Relaxed crystal structures

KH2PO3S (Cm), relaxed in r2SCAN0:
{"group": "Cm", "cell": {"a": 6.505, "b": 6.295, "c": 5.909, "beta": 109.58}, "sites": [["K", "2a", 0, 0, 0], ["H", "4b", 0.1728, 0.1923, 0.5797], ["P", "2a", 0.4998, 0, 0.4988], ["O", "2a", 0.2629, 0, 0.4844], ["O", "4b", 0.1132, 0.3059, 0.6599], ["S", "2a", 0.5452, 0, 0.1861]]}

KH2PO4 (Cm), relaxed in r2SCAN0:
{"group": "Cm", "cell": {"a": 6.501, "b": 5.99, "c": 5.318, "beta": 102.87}, "sites": [["K", "2a", 0, 0, 0], ["H", "4b", 0.2405, 0.1839, 0.5445], ["P", "2a", 0.5776, 0, 0.4535], ["O", "2a", 0.3396, 0, 0.4177], ["O", "4b", 0.1623, 0.2942, 0.6311], ["O", "2a", 0.6567, 0, 0.2133]]}

AlO(OH) (Pmn21), relaxed in r2SCAN0:
{"group": "Pmn2_1", "cell": {"a": 2.812, "b": 4.207, "c": 4.684}, "sites": [["Al", "2a", 0, 0.2775, 0], ["O", "2a", 0, 0.5004, 0.3403], ["O", "2a", 0, -0.0018, 0.6459], ["H", "2a", 0, 0.1902, 0.5191]]}

MgSiO2(OH)2 (Pm), relaxed in r2SCAN0:
{"group": "Pm", "cell": {"a": 4.292, "b": 2.798, "c": 4.733, "beta": 93.08}, "sites": [["Si", "1a", 0.27, 0, 0], ["Mg", "1b", 0.7182, 0.5, 0.5015], ["O", "1a", 0.4618, 0, 0.3162], ["O", "1a", 0.0271, 0, 0.6751], ["O", "1b", 0.4765, 0.5, 0.8676], ["O", "1b", 0.0112, 0.5, 0.123], ["H", "1a", 0.1896, 0, 0.5301], ["H", "1b", 0.8043, 0.5, 0.0148]]}

HBO2 (Cc), relaxed in r2SCAN0:
{"group": "Cc", "cell": {"a": 5.724, "b": 5.806, "c": 4.219, "beta": 129.04}, "sites": [["B", "4a", 0.007, 0.8559, 0.997], ["O", "4a", 0.9398, 0.0904, 0.7789], ["O", "4a", 0.8156, 0.3127, 0.2043], ["H", "4a", 0.8709, 0.2125, 0.8628]]}

LiHB2O4 (P1), relaxed in r2SCAN0:
{"group": "P1", "cell": {"a": 4.098, "b": 4.116, "c": 4.434, "alpha": 119.84, "beta": 116.94, "gamma": 88.45}, "sites": [["B", "1a", 0.137, 0.869, 0], ["B", "1a", 0.8655, 0.1347, 0.4642], ["O", "1a", 0.837, 0.0307, 0.752], ["O", "1a", -0.0057, 0.8353, 0.2295], ["O", "1a", 0.4893, 0.1529, 0.23], ["O", "1a", 0.134, 0.5024, 0.7077], ["H", "1a", 0.778, 0.2538, 0.9244], ["Li", "1a", 0.384, 0.6348, 0.5032]]}

BeH2B2O5 (C2), relaxed in r2SCAN:
{"group": "C2", "cell": {"a": 8.297, "b": 3.828, "c": 5.647, "beta": 133.66}, "sites": [["Be", "2a", 0, 0.96, 0], ["B", "4c", 0.1912, -0.0338, 0.7935], ["O", "4c", 0.1396, 0.1902, 0.949], ["O", "4c", 0.3038, 0.1838, 0.723], ["O", "2b", 0, 0.801, 0.5], ["H", "4c", 0.3487, 0.0409, 0.6334]]}

BeH2B2O5 (P1), relaxed in r2SCAN0:
{"group": "P1", "cell": {"a": 6.064, "b": 4.297, "c": 3.808, "alpha": 64.98, "beta": 90.57, "gamma": 51.75}, "sites": [["B", "1a", 0, 0, 0.97], ["B", "1a", 0.1723, 0.4439, 0.7669], ["Be", "1a", 0.7939, 0.6159, 0.1847], ["O", "1a", 0.0517, 0.2646, 0.038], ["O", "1a", 0.9392, 0.779, 0.3205], ["O", "1a", 0.2305, 0.655, 0.8991], ["O", "1a", 0.7206, 0.3918, 0.5686], ["O", "1a", 0.4653, 0.045, 0.7866], ["H", "1a", 0.61, 0.3192, 0.5026], ["H", "1a", 0.4382, 0.9081, 0.6648]]}

BeHBO3 (P1), relaxed in r2SCAN0:
{"group": "P1", "cell": {"a": 2.545, "b": 4.72, "c": 3.959, "alpha": 64.24, "beta": 90.57, "gamma": 73.8}, "sites": [["Be", "1a", 0.318, 0.364, 0.332], ["B", "1a", 0.6675, 0.6634, 0.6576], ["O", "1a", 0.5017, 0.0004, 0.3299], ["O", "1a", 0.18, 0.6342, 0.8762], ["O", "1a", 0.7922, 0.4159, 0.5281], ["H", "1a", 0.2593, 0.0107, 0.1342]]}

ScO(OH) (Pmn21), relaxed in r2SCAN0:
{"group": "Pmn2_1", "cell": {"a": 3.185, "b": 4.594, "c": 5.117}, "sites": [["Sc", "2a", 0, 0.2818, 0], ["O", "2a", 0, 0.4913, 0.3499], ["O", "2a", 0, 0.0068, 0.642], ["H", "2a", 0, 0.1773, 0.5252]]}

BeH2B2O5 (C2), relaxed in r2SCAN0:
{"group": "C2", "cell": {"a": 6.721, "b": 6.01, "c": 6.446, "beta": 126.26}, "sites": [["Be", "2a", 0, 0, 0], ["B", "4c", 0.1509, 0.1669, 0.7358], ["O", "4c", 0.1516, 0.1349, 0.9345], ["O", "4c", 0.3103, 0.3287, 0.7493], ["O", "2b", 0, 0.0577, 0.5], ["H", "4c", 0.3358, 0.333, 0.6179]]}

BeH2B2O5 (P1), relaxed in r2SCAN0:
{"group": "P1", "cell": {"a": 4.266, "b": 4.286, "c": 5.774, "alpha": 88.38, "beta": 101.7, "gamma": 120.21}, "sites": [["B", "1a", 0, 0, 0], ["B", "1a", 0.3675, 0.6839, 0.0992], ["Be", "1a", 0.6238, 0.3196, 0.8707], ["O", "1a", 0.3061, 0.9782, -0.0057], ["O", "1a", 0.0202, 0.3271, -0.0007], ["O", "1a", 0.6673, 0.6909, -0.0082], ["O", "1a", 0.4566, 0.7401, 0.3399], ["O", "1a", 0.5354, 0.2995, 0.6063], ["H", "1a", 0.487, 0.5567, 0.4409], ["H", "1a", 0.5136, 0.1015, 0.5154]]}
